Relaxed structures from a DFT study of an O vacancy near the interface of amorphous HfO2 on amorphous In3GaZn2O8

They can include metastable forms and reference structures, such as a clean host or a free molecule. Learned potentials proposed many of the starting structures, and made any amorphous part.

A reaction's end (Ga10H2Hf40In30O159Zn20, charge +2), relaxed in r2SCAN:
261
Lattice="11 0 0 0 11 0 0 0 26.6804" pbc="T T T"
H 8.069 1.536 0.128
O 4.371 5.639 0.244
In 1.647 9.268 0.257
O 4.609 0.105 0.644
O 3.403 8.227 0.642
Ga 0.767 4.084 0.749
O 10.482 5.43 0.922
In 9.668 1.79 1.065
O 0.297 7.848 1.147
Zn 4.917 1.937 1.161
O 7.475 9.925 1.223
O 6.981 5.231 1.46
Zn 6.826 7.313 1.483
O 8.752 7.383 1.575
In 9.578 9.391 1.767
O 0.508 2.629 1.928
O 1.911 5.049 1.949
O 0.676 10.272 1.895
In 3.64 6.466 2.004
In 4.687 9.51 1.963
Zn 7.174 0.385 2.431
In 1.747 0.999 2.407
In 8.858 5.299 2.356
Ga 0.701 6.461 2.376
O 3.483 2.181 2.544
O 6.37 2.228 2.546
O 9.2 0.379 2.555
Zn 5.945 4.082 2.597
O 5.312 7.626 2.724
O 9.1 3.227 2.806
O 3.046 10.396 3.086
O 2.114 7.33 3.212
Zn 2.99 3.866 3.352
O 4.577 5.051 3.456
O 5.733 10.629 3.538
O 10.492 5.926 3.665
In 1.464 9.172 3.748
Zn 4.264 0.848 3.894
O 10.226 9.075 3.88
Zn 7.742 2.458 4.023
In 10.924 3.496 4.043
O 7.852 5.627 4.247
O 0.62 1.321 4.295
In 9.888 0.096 4.583
In 5.695 6.61 4.675
In 9.188 7.375 4.696
O 1.8 3.987 4.821
O 7.23 8.115 4.801
O 7.938 0.689 4.96
In 6.589 9.931 5.375
O 3.451 1.354 5.51
O 6.993 3.11 5.703
O 9.716 3.671 5.679
O 3.782 6.928 5.672
O 1.785 9.247 5.79
Ga 8.015 4.677 5.895
In 1.503 1.188 6.275
In 2.569 5.289 6.271
O 4.694 9.719 6.346
O 6.267 5.546 6.371
O 10.644 0.045 6.535
O 9.831 7.966 6.565
Ga 3.313 8.471 6.557
Ga 4.207 0.418 6.935
Zn 5.445 3.593 6.9
In 7.574 1.44 7.01
Zn 0.282 9.158 7.025
O 7.437 10.357 7.226
O 5.516 1.575 7.43
O 3.782 4.246 7.531
O 8.77 5.333 7.475
O 0.955 5.564 7.484
In 10.536 3.998 7.695
O 2.677 0.297 7.913
O 0.822 2.282 7.945
Ga 9.106 7.07 7.965
O 9.054 2.333 8.093
Zn 6.327 6.072 8.196
O 2.825 8.09 8.292
In 10.279 0.584 8.583
O 6.307 4.085 8.799
O 7.498 7.569 8.764
O 0.467 9.771 8.879
Zn 1.442 6.732 9
In 6.992 9.676 9.118
O 10.388 7.038 9.293
Zn 2.098 1.952 9.385
Zn 5.384 1.304 9.451
In 2.607 9.796 9.544
In 4.294 4.461 9.59
O 4.933 10.374 9.606
O 7.258 1.21 9.687
O 9.025 10.036 9.741
In 7.99 3.376 9.763
O 10.027 4.251 9.81
O 3.96 2.442 9.898
O 5.258 6.424 9.851
O 2.629 5.658 10.245
Ga 10.488 8.806 10.276
O 10.414 1.208 10.53
O 1.319 8.031 10.716
O 2.302 0.458 10.759
Ga 9.79 5.919 10.788
In 6.997 7.072 11.027
In 3.749 7.205 11.115
In 8.498 0.575 11.244
O 1.642 2.962 11.209
O 7.993 5.266 11.166
O 6.619 9.096 11.181
O 9.152 7.669 11.346
In 10.592 3.041 11.594
O 3.516 9.158 11.637
Ga 5.124 10.125 11.584
Zn 0.745 0.391 11.846
O 8.481 2.694 11.768
In 3.559 1.916 11.948
O 4.058 4.08 12.083
In 2.03 4.796 12.111
O 10.798 9.703 12.091
O 5.434 0.885 12.235
O 10.87 5.252 12.179
O 5.386 6.778 12.561
In 1.361 8.378 12.798
Zn 8.062 4.226 12.894
O 8.055 10.699 13.03
In 9.132 8.807 13.114
O 10.83 1.52 13.163
Ga 4.998 5.103 13.25
O 2.59 6.604 13.202
O 2.638 1.001 13.609
O 5.211 9.851 13.692
O 6.411 4.095 13.786
O 10.724 7.529 13.883
O 1.241 3.944 13.966
Zn 5.873 8.046 14.023
O 7.725 7.693 14.062
Hf 6.385 0.397 14.214
O 9.216 4.611 14.394
Hf 10.994 5.613 14.361
Zn 3.399 10.369 14.377
Zn 9.803 0.721 14.67
Hf 1.198 2.048 14.686
O 2.248 8.78 14.713
O 4.347 5.289 14.999
O 5.226 1.927 15.079
Hf 3.181 6.981 15.323
O 8.124 0.358 15.395
O 0.532 10.977 15.39
Zn 8.302 6.712 15.55
O 10.431 2.416 15.674
Hf 5.848 3.884 15.747
O 4.914 7.99 15.718
O 1.517 5.93 15.815
O 2.495 2.364 16.23
O 10.019 5.951 16.25
O 5.876 10.749 16.193
O 7.518 2.769 16.343
Hf 9.258 3.869 16.39
O 7.012 5.409 16.374
O 3.175 10.677 16.368
Hf 1.365 9.741 16.653
Hf 4.377 1.21 16.816
O 7.674 7.928 17.047
Hf 7.858 0.89 17.297
O 2.557 7.797 17.308
O 10.86 8.261 17.324
Hf 5.878 8.944 17.264
O 4.694 3.42 17.358
O 0.171 4.097 17.568
Hf 0.647 6.37 17.616
O 9.595 10.661 17.649
Hf 2.036 3.273 17.917
O 8.675 4.612 18.203
O 5.984 1.279 18.28
O 9.238 2.019 18.319
Hf 7.109 5.981 18.342
Hf 9.113 8.789 18.297
O 5.34 7.292 18.39
O 7.313 10.051 18.491
O 1.39 10.597 18.512
O 3.395 1.844 18.674
O 2.222 5.167 18.686
O 4.66 9.777 18.766
O 0.883 2.083 19.085
Hf 3.543 8.045 19.168
Hf 10.508 0.5 19.291
Hf 5.233 2.968 19.399
Hf 10.107 3.634 19.398
O 6.13 4.719 19.435
O 8.385 7.155 19.446
O 10.719 5.85 19.492
O 1.503 7.701 19.753
O 10.154 9.366 19.937
Hf 2.623 0.536 20.056
Hf 6.24 10.967 20.12
O 6.811 2.207 20.493
Hf 1.577 5.751 20.6
O 3.706 6.578 20.559
O 4.568 1.02 20.748
O 8.769 4.457 20.714
O 9.894 1.941 20.754
O 2.981 9.579 20.765
O 0.753 0.102 21.008
O 0.568 3.977 20.996
O 8.008 10.84 21.017
O 4.292 3.676 21.084
Hf 9.357 6.335 21.088
Hf 0.766 9.02 21.209
O 2.346 1.879 21.644
O 5.86 9.575 21.648
Hf 7.517 3.421 21.866
O 0.154 6.968 21.892
Hf 0.404 2.127 22.043
O 8.045 7.579 22.011
Hf 4.442 5.505 22.129
O 6.467 5.112 22.362
O 2.331 5.646 22.486
Hf 7.989 9.531 22.46
Hf 4.103 2.172 22.619
Hf 4.064 9.222 22.629
O 10.076 9.372 22.747
O 2.011 8.612 22.874
O 8.969 5.388 23.02
O 4.146 0.149 23.215
O 6.189 2.244 23.196
O 4.736 7.326 23.186
O 8.785 2.683 23.321
O 4.097 4.065 23.564
O 0.486 0.684 23.681
Hf 7.334 6.522 23.722
O 0.404 3.256 23.777
Hf 1.392 6.886 23.763
O 7.131 8.537 24.177
O 8.433 10.885 24.213
Hf 9.784 4.264 24.496
Hf 7.441 1.69 24.579
O 3.167 1.987 24.598
Hf 10.412 10.187 24.577
O 3.97 9.227 24.806
O 5.81 5.845 24.911
O 0.008 5.886 24.895
O 2.81 6.241 25.029
O 0.538 8.473 25.205
Hf 4.026 0.203 25.307
O 6.157 0.28 25.287
Hf 1.04 1.829 25.282
O 8.477 6.209 25.418
O 7.894 3.583 25.525
Hf 3.7 4.197 25.503
Hf 4.485 7.335 25.481
Hf 7.223 9.635 25.911
O 2.143 0.154 26.118
O 10.604 0.562 26.144
O 9.232 9.064 26.081
O 10.475 3.158 26.191
O 5.195 3.102 26.328
O 2.037 3.456 26.282
Hf 10.046 7.108 26.291
H 8.178 3.331 26.412
Zn 6.381 4.779 26.396
O 6.003 8.192 26.615

A reaction's end (Ga10H2Hf40In30O159Zn20, charge +2), relaxed in r2SCAN:
261
Lattice="11 0 0 0 11 0 0 0 26.6804" pbc="T T T"
H 7.667 1.946 0.333
O 4.351 5.716 0.288
In 1.646 9.268 0.255
H 7.717 1.194 0.448
O 4.567 0.114 0.637
Ga 0.861 4.145 0.744
O 3.4 8.258 0.661
O 10.53 5.472 0.954
In 9.845 1.897 1.139
O 0.254 7.9 1.144
O 7.57 10.132 1.12
Zn 4.929 1.919 1.177
O 7.007 5.216 1.4
Zn 6.79 7.235 1.438
O 8.718 7.418 1.58
In 9.589 9.438 1.722
O 0.705 10.327 1.889
O 0.634 2.723 2.008
O 1.941 5.106 1.977
In 3.634 6.509 2.046
In 4.686 9.519 1.958
In 8.862 5.322 2.343
Ga 0.688 6.502 2.371
O 9.251 0.46 2.532
In 1.8 1.024 2.461
Zn 5.918 4.09 2.486
Zn 7.223 0.385 2.554
O 3.532 2.197 2.581
O 6.38 2.233 2.578
O 5.33 7.642 2.733
O 9.139 3.25 2.78
O 3.072 10.411 3.121
O 2.086 7.381 3.215
Zn 3.022 3.888 3.366
O 4.609 5.063 3.443
O 5.747 10.603 3.544
O 10.494 5.948 3.671
In 1.454 9.219 3.756
Zn 4.308 0.858 3.923
O 10.211 9.118 3.856
Zn 7.759 2.52 4.015
In 10.965 3.554 4.058
O 7.862 5.628 4.24
O 0.642 1.336 4.316
In 9.9 0.132 4.582
In 5.714 6.599 4.668
In 9.195 7.4 4.679
O 1.838 4.019 4.835
O 7.237 8.109 4.825
O 7.933 0.692 4.917
In 6.594 9.918 5.396
O 3.469 1.355 5.528
O 7.013 3.116 5.709
O 9.724 3.667 5.669
O 3.792 6.939 5.662
O 1.792 9.28 5.797
Ga 8.026 4.692 5.896
In 1.517 1.17 6.29
In 2.592 5.306 6.297
O 6.279 5.548 6.375
O 4.706 9.724 6.365
O 10.64 0.048 6.539
O 9.847 7.963 6.556
Ga 3.318 8.48 6.551
Zn 5.463 3.596 6.911
Ga 4.223 0.423 6.957
In 7.592 1.446 6.99
Zn 0.286 9.161 7.029
O 7.467 10.367 7.225
O 5.539 1.578 7.438
O 3.804 4.254 7.546
O 8.788 5.332 7.474
O 0.964 5.558 7.496
In 10.546 3.992 7.7
O 2.69 0.295 7.928
O 0.831 2.276 7.951
Ga 9.117 7.071 7.958
O 9.062 2.331 8.091
Zn 6.333 6.074 8.201
O 2.823 8.087 8.282
In 10.28 0.58 8.589
O 6.322 4.085 8.807
O 7.508 7.573 8.755
O 0.473 9.77 8.882
Zn 1.448 6.729 9.011
In 7.006 9.678 9.118
O 10.391 7.035 9.294
Zn 2.107 1.945 9.393
Zn 5.405 1.305 9.462
In 2.614 9.785 9.55
In 4.31 4.455 9.605
O 4.952 10.373 9.602
O 7.277 1.203 9.7
O 9.035 10.031 9.747
In 8.001 3.366 9.771
O 10.036 4.243 9.814
O 3.973 2.434 9.902
O 5.269 6.422 9.857
O 2.641 5.654 10.252
Ga 10.493 8.8 10.28
O 10.422 1.203 10.536
O 1.322 8.025 10.717
O 2.311 0.449 10.763
Ga 9.797 5.911 10.791
In 7.008 7.066 11.029
In 3.764 7.193 11.133
O 1.652 2.954 11.213
O 8.001 5.257 11.171
O 6.631 9.09 11.18
In 8.512 0.566 11.26
O 9.159 7.66 11.352
In 10.602 3.033 11.601
O 3.526 9.151 11.623
Ga 5.136 10.116 11.584
Zn 0.754 0.379 11.849
O 8.491 2.687 11.777
In 3.568 1.905 11.951
O 4.071 4.073 12.084
In 2.038 4.787 12.115
O 10.803 9.692 12.097
O 5.444 0.875 12.24
O 10.877 5.243 12.182
O 5.403 6.767 12.568
In 1.363 8.363 12.799
Zn 8.065 4.217 12.901
O 8.065 10.684 13.042
In 9.139 8.791 13.124
O 10.836 1.505 13.163
O 2.609 6.598 13.196
Ga 5.007 5.093 13.256
O 2.646 0.983 13.608
O 5.214 9.832 13.683
O 6.418 4.089 13.802
O 10.731 7.513 13.887
O 1.249 3.933 13.966
Zn 5.885 8.034 14.034
O 7.736 7.681 14.081
Hf 6.388 0.38 14.22
O 9.219 4.594 14.402
Hf 10.995 5.597 14.369
Zn 3.405 10.349 14.373
Zn 9.809 0.709 14.676
Hf 1.206 2.034 14.683
O 2.251 8.764 14.712
O 4.345 5.274 15.001
O 5.236 1.913 15.087
Hf 3.187 6.969 15.328
O 8.125 0.364 15.402
O 0.535 10.961 15.391
Zn 8.302 6.694 15.57
O 10.447 2.406 15.668
O 4.921 7.971 15.726
Hf 5.847 3.875 15.76
O 1.523 5.918 15.816
O 2.51 2.348 16.219
O 5.872 10.713 16.181
O 10.025 5.936 16.254
O 7.516 2.766 16.352
Hf 9.268 3.847 16.399
O 6.999 5.402 16.397
O 3.178 10.65 16.365
Hf 1.367 9.722 16.653
Hf 4.372 1.185 16.808
O 7.679 7.912 17.062
Hf 7.86 0.885 17.304
O 2.562 7.782 17.312
O 10.864 8.249 17.329
Hf 5.884 8.921 17.273
O 4.679 3.43 17.373
O 0.195 4.093 17.559
Hf 0.657 6.359 17.623
O 9.592 10.645 17.649
Hf 2.063 3.272 17.905
O 8.692 4.605 18.206
O 5.965 1.255 18.254
O 9.267 2.025 18.273
Hf 9.118 8.775 18.311
Hf 7.113 5.955 18.369
O 5.344 7.262 18.404
O 7.315 10.043 18.499
O 1.397 10.587 18.509
O 3.395 1.82 18.664
O 2.236 5.16 18.699
O 4.669 9.751 18.775
O 0.906 2.083 19.068
Hf 3.546 8.029 19.178
Hf 10.534 0.492 19.266
Hf 5.217 2.934 19.395
Hf 10.136 3.627 19.387
O 6.182 4.663 19.486
O 10.733 5.838 19.494
O 8.393 7.138 19.458
O 1.51 7.69 19.757
O 10.161 9.353 19.944
Hf 2.617 0.536 20.07
Hf 6.236 10.947 20.124
O 6.826 2.154 20.421
Hf 1.578 5.739 20.613
O 3.704 6.579 20.589
O 4.561 1.023 20.742
O 9.907 1.918 20.7
O 8.802 4.455 20.71
O 2.978 9.575 20.772
O 0.748 0.092 21.009
O 0.563 3.962 21.011
O 7.998 10.82 21.036
O 4.298 3.667 21.093
Hf 9.368 6.326 21.108
Hf 0.78 9.009 21.217
O 2.319 1.878 21.658
O 5.857 9.553 21.65
Hf 7.474 3.433 21.764
O 0.162 6.958 21.893
O 8.032 7.551 22.014
Hf 0.36 2.117 22.054
Hf 4.425 5.49 22.157
O 6.453 5.116 22.357
O 2.32 5.62 22.505
Hf 7.995 9.499 22.459
Hf 4.075 2.168 22.63
Hf 4.074 9.191 22.645
O 10.089 9.35 22.761
O 2.027 8.576 22.879
O 8.959 5.393 23.043
O 6.17 2.257 23.081
O 8.813 2.66 23.14
O 4.149 0.128 23.204
O 4.794 7.294 23.214
O 4.109 4.056 23.601
O 0.48 0.676 23.694
Hf 7.299 6.485 23.721
O 0.358 3.224 23.811
Hf 1.376 6.86 23.79
O 7.131 8.496 24.185
O 8.436 10.845 24.187
Hf 7.462 1.703 24.409
Hf 9.685 4.207 24.528
O 3.169 1.955 24.596
Hf 10.421 10.18 24.575
O 4.003 9.214 24.809
O 10.969 5.865 24.907
O 5.816 5.779 24.984
O 2.825 6.279 25.032
O 0.535 8.458 25.206
Hf 4.019 0.192 25.297
O 6.174 0.335 25.279
Hf 1.059 1.864 25.277
O 8.002 3.326 25.463
O 8.445 6.078 25.468
Hf 4.515 7.325 25.524
Hf 3.814 4.254 25.567
Hf 7.221 9.662 25.868
O 9.22 9.031 26.043
O 2.091 0.122 26.051
O 10.489 0.637 26.149
O 10.579 3.192 26.268
O 2.127 3.476 26.291
Zn 6.742 4.605 26.27
Hf 10.026 7.087 26.283
O 5.25 3.142 26.414
O 6.002 8.266 26.663

A reaction's end (Ga10H2Hf40In30O159Zn20, charge +2), relaxed in r2SCAN:
261
Lattice="11 0 0 0 11 0 0 0 26.6804" pbc="T T T"
In 1.631 9.267 0.224
O 4.33 5.718 0.284
H 7.903 1.576 0.413
O 4.766 0.196 0.735
Ga 0.803 4.083 0.749
O 3.386 8.261 0.667
O 10.467 5.413 0.935
In 9.561 1.964 0.958
Zn 4.554 2.144 1.107
O 0.286 7.818 1.115
O 7.669 10.117 1.153
O 6.968 5.261 1.388
Zn 6.78 7.288 1.47
O 8.714 7.402 1.59
Zn 6.563 0.546 1.748
In 9.618 9.362 1.742
O 0.659 10.213 1.881
O 0.422 2.662 1.952
O 1.884 5.043 1.994
In 3.596 6.467 2.046
In 4.558 9.484 2.015
In 1.613 0.988 2.402
Zn 5.861 4.148 2.437
In 8.817 5.302 2.354
Ga 0.657 6.452 2.374
O 9.448 0.435 2.578
O 3.314 2.202 2.553
O 6.142 2.272 2.576
H 8.496 0.429 2.743
O 5.285 7.618 2.747
O 8.992 3.226 2.809
O 2.98 10.435 3.106
O 2.066 7.331 3.218
Zn 2.933 3.885 3.431
O 5.713 10.66 3.423
O 4.535 5.038 3.455
O 10.456 5.921 3.669
Zn 4.255 0.897 3.842
In 1.438 9.167 3.774
Zn 7.574 2.405 3.945
O 10.201 9.081 3.887
In 10.858 3.479 4.027
O 7.827 5.636 4.248
O 0.599 1.315 4.324
In 9.923 0.054 4.711
In 5.695 6.59 4.682
In 9.166 7.375 4.712
O 7.21 8.114 4.817
O 7.965 0.676 4.878
O 1.738 3.932 4.898
In 6.577 9.968 5.262
O 3.488 1.401 5.483
O 6.988 3.082 5.683
O 9.711 3.68 5.694
O 3.78 6.906 5.673
O 1.782 9.188 5.799
Ga 8.008 4.653 5.877
In 1.543 1.318 6.273
In 2.558 5.284 6.296
O 4.689 9.729 6.272
O 6.252 5.507 6.37
O 10.725 0.059 6.596
O 9.838 8.002 6.565
Ga 3.334 8.461 6.55
Ga 4.218 0.419 6.895
Zn 5.437 3.577 6.889
In 7.586 1.436 6.979
Zn 0.327 9.149 7.072
O 7.427 10.359 7.151
O 5.527 1.567 7.419
O 3.77 4.216 7.535
O 8.758 5.358 7.452
O 0.947 5.594 7.498
In 10.526 4.025 7.698
O 2.689 0.327 7.878
O 0.833 2.33 7.965
Ga 9.11 7.09 7.954
O 9.058 2.326 8.085
Zn 6.358 6.059 8.188
O 2.851 8.102 8.294
In 10.307 0.596 8.603
O 7.498 7.583 8.747
O 6.318 4.072 8.791
O 0.503 9.775 8.914
Zn 1.45 6.745 9.017
In 7.009 9.698 9.071
O 10.382 7.043 9.289
Zn 5.389 1.307 9.43
Zn 2.109 1.984 9.398
In 2.646 9.827 9.523
In 4.313 4.463 9.586
O 4.937 10.377 9.577
O 7.264 1.179 9.672
O 9.044 10.035 9.714
In 7.994 3.362 9.761
O 10.022 4.251 9.808
O 5.273 6.421 9.839
O 3.978 2.447 9.903
O 2.647 5.653 10.238
Ga 10.503 8.803 10.283
O 10.418 1.208 10.546
O 2.315 0.473 10.749
O 1.318 7.993 10.729
Ga 9.791 5.921 10.787
In 7.007 7.087 11.01
In 3.76 7.209 11.099
O 6.637 9.115 11.145
In 8.499 0.559 11.238
O 1.646 2.968 11.211
O 7.994 5.272 11.162
O 9.159 7.674 11.349
In 10.594 3.042 11.603
O 3.527 9.165 11.608
Ga 5.141 10.127 11.566
Zn 0.764 0.39 11.847
O 8.478 2.687 11.762
In 3.578 1.92 11.95
O 4.069 4.082 12.085
In 2.04 4.801 12.106
O 10.814 9.701 12.091
O 5.451 0.883 12.227
O 10.874 5.248 12.176
O 5.399 6.786 12.55
In 1.372 8.368 12.797
Zn 8.067 4.228 12.887
O 8.067 10.689 13.028
In 9.149 8.802 13.121
O 10.843 1.517 13.162
Ga 5.009 5.112 13.244
O 2.611 6.603 13.198
O 2.65 0.994 13.598
O 5.221 9.844 13.676
O 6.42 4.103 13.786
O 10.736 7.522 13.884
O 1.255 3.943 13.962
Zn 5.886 8.044 14.021
O 7.738 7.695 14.072
Hf 6.398 0.389 14.208
O 9.226 4.599 14.39
Hf 0.002 5.605 14.361
Zn 3.413 10.363 14.367
Zn 9.822 0.717 14.672
Hf 1.215 2.046 14.68
O 2.261 8.776 14.708
O 4.358 5.288 14.995
O 5.242 1.921 15.075
Hf 3.195 6.977 15.321
O 8.137 0.365 15.389
O 0.549 10.971 15.386
Zn 8.311 6.704 15.555
O 10.455 2.414 15.667
Hf 5.857 3.883 15.745
O 4.929 7.986 15.717
O 1.53 5.928 15.811
O 2.518 2.355 16.218
O 10.031 5.943 16.245
O 5.89 10.735 16.182
O 7.526 2.77 16.339
Hf 9.273 3.857 16.39
O 7.014 5.408 16.38
O 3.193 10.666 16.359
Hf 1.383 9.731 16.646
Hf 4.39 1.199 16.808
O 7.688 7.92 17.053
Hf 7.872 0.889 17.292
O 2.572 7.793 17.306
O 10.874 8.255 17.321
Hf 5.893 8.935 17.263
O 4.695 3.426 17.358
O 0.201 4.1 17.557
Hf 0.663 6.364 17.614
O 9.606 10.654 17.637
Hf 2.072 3.277 17.904
O 8.697 4.613 18.197
O 5.992 1.271 18.265
O 9.271 2.029 18.274
Hf 7.126 5.973 18.347
Hf 9.129 8.785 18.299
O 5.354 7.285 18.394
O 7.329 10.05 18.491
O 1.416 10.591 18.504
O 3.416 1.835 18.668
O 2.243 5.169 18.689
O 4.677 9.772 18.765
O 0.918 2.085 19.061
Hf 3.557 8.042 19.17
Hf 10.547 0.499 19.259
Hf 5.243 2.957 19.393
Hf 10.139 3.63 19.383
O 6.157 4.702 19.445
O 10.739 5.843 19.491
O 8.402 7.151 19.453
O 1.519 7.698 19.753
O 10.174 9.369 19.93
Hf 2.641 0.537 20.061
Hf 6.25 10.954 20.119
O 6.835 2.189 20.455
Hf 1.587 5.743 20.601
O 3.717 6.583 20.571
O 9.923 1.923 20.701
O 8.796 4.453 20.698
O 4.583 1.019 20.753
O 3.001 9.58 20.77
O 0.768 0.098 20.997
O 0.581 3.961 20.999
O 8.008 10.829 21.034
O 4.306 3.669 21.086
Hf 9.37 6.327 21.095
Hf 0.785 9.019 21.206
O 5.869 9.553 21.64
O 2.353 1.87 21.657
Hf 7.527 3.416 21.82
O 0.166 6.962 21.888
Hf 0.395 2.11 22.046
O 8.049 7.56 22.02
Hf 4.443 5.495 22.132
O 6.463 5.102 22.359
O 2.337 5.636 22.491
Hf 8.005 9.513 22.461
Hf 4.111 2.169 22.628
Hf 4.089 9.201 22.64
O 10.097 9.364 22.735
O 2.04 8.59 22.865
O 8.956 5.372 23.017
O 6.206 2.26 23.146
O 4.197 0.132 23.23
O 8.866 2.607 23.177
O 4.795 7.308 23.205
O 4.104 4.064 23.579
O 0.561 0.645 23.692
Hf 7.307 6.49 23.712
O 0.418 3.213 23.785
Hf 1.391 6.877 23.764
O 7.13 8.511 24.184
O 8.458 10.85 24.214
Hf 7.489 1.731 24.503
Hf 9.731 4.2 24.488
O 3.201 1.945 24.598
Hf 10.437 10.186 24.563
O 3.991 9.23 24.825
O 10.987 5.872 24.879
O 5.81 5.807 24.983
O 2.836 6.29 25.021
O 0.569 8.475 25.185
Hf 4.089 0.201 25.31
O 6.207 0.316 25.31
Hf 1.094 1.837 25.28
O 7.999 3.449 25.397
O 8.445 6.142 25.435
Hf 3.766 4.293 25.527
Hf 4.527 7.345 25.531
Hf 7.283 9.648 25.871
O 9.259 9.011 26.044
O 10.611 0.583 26.131
O 2.236 0.191 26.233
O 10.588 3.174 26.179
O 2.135 3.458 26.326
Zn 6.729 4.632 26.264
Hf 10.038 7.059 26.268
O 5.219 3.168 26.355
O 6.007 8.301 26.671
